Relaxed surfaces of Ca3MgO (Pm-3m)

Miller indices refer to the conventional cell with roughly a = 5.0 Å. A slab's termination, or an adsorbate's site, needn't be the most stable one. Unless it was free, the lattice is the bulk crystal's, which may come from another functional.

A (100) slab (9 Ca, 3 Mg and 3 O atoms), relaxed in r2SCAN with the first 5 atoms held:
15
Lattice="4.9593 0 0 0 4.9593 0 0 0 27.4183" pbc="T T F"
Mg 0 0 12.469
Ca 2.48 2.48 12.469
Ca 2.48 0 14.949
Ca 0 2.48 14.949
O 2.48 2.48 14.949
Mg 0 0 7.528
Ca 2.48 2.48 7.521
O 2.48 2.48 9.885
Ca 2.48 0 9.962
Ca 0 2.48 9.962
Mg 0 0 17.478
Ca 2.48 2.48 17.451
O 2.48 2.48 19.769
Ca 2.48 0 19.957
Ca 0 2.48 19.957

A (211) slab (18 Ca, 6 Mg and 6 O atoms), relaxed in r2SCAN:
30
Lattice="7.0135 0 0 0 8.5898 0 0 0 27.1678" pbc="T T F"
Ca 5.598 8.256 7.545
Mg 7.005 2.806 8.437
Ca 3.479 2.826 8.664
O 6.763 7.111 8.888
Ca 1.607 5.987 9.063
Ca 5.273 5.604 9.668
Mg 3.509 8.549 10.449
Ca 0.024 0.012 10.592
O 3.619 4.111 10.568
Ca 1.722 2.974 11.54
Ca 5.243 2.789 11.652
Ca 3.464 5.74 12.51
O 7.01 1.427 12.63
Mg 0.002 5.721 12.559
Ca 1.785 0.072 13.55
Ca 5.292 8.518 13.617
O 3.503 7.163 14.538
Mg 3.509 2.868 14.609
Ca 6.97 2.85 14.658
Ca 1.737 5.801 15.516
Ca 5.229 5.616 15.628
O 0.112 4.479 16.6
Ca 3.531 8.577 16.576
Mg 0.002 0.04 16.719
Ca 1.766 2.986 17.5
Ca 5.113 2.603 18.104
O 3.256 1.479 18.28
Ca 6.986 5.764 18.504
Mg 3.498 5.784 18.731
Ca 2.091 0.334 19.623

A (210) slab (36 Ca, 12 Mg and 12 O atoms), relaxed in r2SCAN:
60
Lattice="9.9186 0 0 0 11.0893 0 0 0 28.3272" pbc="T T F"
Ca 2.45 0.676 7.512
Mg 9.872 6.496 7.557
Ca 9.221 9.984 8.125
Ca 5.194 10.016 8.581
Ca 7.374 4.299 8.693
Ca 2.584 4.447 8.715
O 2.95 10.097 8.757
O 7.323 9.745 9.042
Ca 2.443 8.038 9.369
Mg 0.047 2.136 9.555
Mg 4.931 2.192 9.656
Ca 7.413 7.641 9.763
O 7.402 5.418 10.749
O 2.509 5.342 10.836
Ca 0.059 5.466 10.776
Ca 2.511 11.077 10.817
Ca 4.924 5.501 10.923
Ca 7.468 11.088 10.855
Mg 0.032 8.85 11.814
Mg 4.948 8.825 11.907
Ca 2.487 3.268 11.975
Ca 7.447 3.305 11.986
Ca 2.455 6.664 12.959
O 2.495 1.099 13.101
Ca 4.991 1.088 13.07
O 7.451 1.105 13.093
Ca 9.917 1.104 13.094
Ca 7.485 6.651 13.066
Mg 0.01 4.432 14.146
Mg 4.969 4.439 14.181
Ca 2.491 9.991 14.16
Ca 7.451 9.97 14.167
O 2.491 7.767 15.234
Ca 4.958 7.768 15.234
O 7.455 7.772 15.226
Ca 2.526 2.221 15.261
Ca 0.032 7.784 15.257
Ca 7.414 2.208 15.369
Ca 2.488 5.566 16.341
Mg 9.907 0.047 16.42
Ca 7.446 5.603 16.352
Mg 4.991 0.021 16.513
Ca 9.883 3.371 17.404
O 7.468 3.53 17.491
Ca 2.509 8.873 17.472
Ca 7.47 8.884 17.51
Ca 5.019 3.406 17.551
O 2.443 3.453 17.578
Ca 2.454 1.23 18.564
Mg 9.891 6.68 18.672
Mg 5.006 6.735 18.772
Ca 7.402 0.834 18.958
O 2.364 10.216 19.286
Ca 7.543 4.424 19.612
Ca 2.415 4.573 19.634
O 7.909 9.863 19.57
Ca 0.235 9.945 19.746
Ca 4.262 9.977 20.202
Mg 4.913 2.375 20.77
Ca 7.409 8.196 20.815

A (310) slab (42 Ca, 14 Mg and 14 O atoms), relaxed in r2SCAN:
70
Lattice="9.9186 0 0 0 15.6827 0 0 0 25.9979" pbc="T T F"
Ca 2.48 4.995 7.467
Ca 2.48 13.257 7.61
Mg 5.028 10.923 8.246
Mg 9.85 10.923 8.246
Ca 5.274 3.049 8.264
Ca 9.604 3.049 8.264
O 2.48 3.077 8.452
O 7.439 2.753 8.662
Ca 2.48 0.891 8.968
Ca 7.439 8.519 9.073
Ca 2.48 8.645 9.082
Ca 7.439 0.582 9.166
Mg 0.05 6.243 9.699
Mg 4.91 6.243 9.699
O 2.48 14.017 9.742
Ca 5.049 14.04 9.853
Ca 9.829 14.04 9.853
O 7.439 14.131 10.142
Ca 2.48 3.885 10.63
Ca 2.48 11.725 10.579
Ca 7.439 11.782 10.551
Ca 7.439 3.913 10.658
O 7.439 9.342 11.301
O 2.48 9.396 11.299
Mg 0.017 1.507 11.429
Mg 4.942 1.507 11.429
Ca 5.013 9.409 11.379
Ca 9.864 9.409 11.379
Ca 2.48 14.836 12.131
Ca 2.48 7.057 12.184
Ca 7.439 7.058 12.214
Ca 7.439 14.848 12.322
Ca 0 4.705 12.999
O 2.48 4.704 12.998
Ca 4.959 4.705 12.999
O 7.439 4.705 12.999
Mg 0 12.546 12.999
Mg 4.959 12.546 12.999
Ca 2.48 10.244 13.676
Ca 2.48 2.351 13.784
Ca 7.439 2.353 13.814
Ca 7.439 10.257 13.867
Ca 0.054 0 14.618
Ca 4.905 0 14.618
Mg 4.976 7.902 14.569
Mg 9.902 7.902 14.569
O 7.439 0.014 14.699
O 2.48 0.068 14.696
Ca 2.48 5.496 15.34
Ca 7.439 5.525 15.368
Ca 2.48 13.31 15.447
Ca 7.439 13.367 15.419
O 2.48 10.961 15.856
Ca 0.089 11.052 16.145
Ca 4.87 11.052 16.145
Mg 5.009 3.167 16.298
Mg 9.869 3.167 16.298
O 7.439 11.075 16.256
Ca 2.48 8.828 16.832
Ca 7.439 0.764 16.916
Ca 2.48 0.891 16.924
Ca 7.439 8.519 17.03
O 2.48 6.657 17.336
O 7.439 6.333 17.546
Ca 0.315 6.361 17.734
Ca 4.645 6.361 17.734
Mg 0.069 14.17 17.752
Mg 4.891 14.17 17.752
Ca 7.439 11.836 18.388
Ca 7.439 4.415 18.531
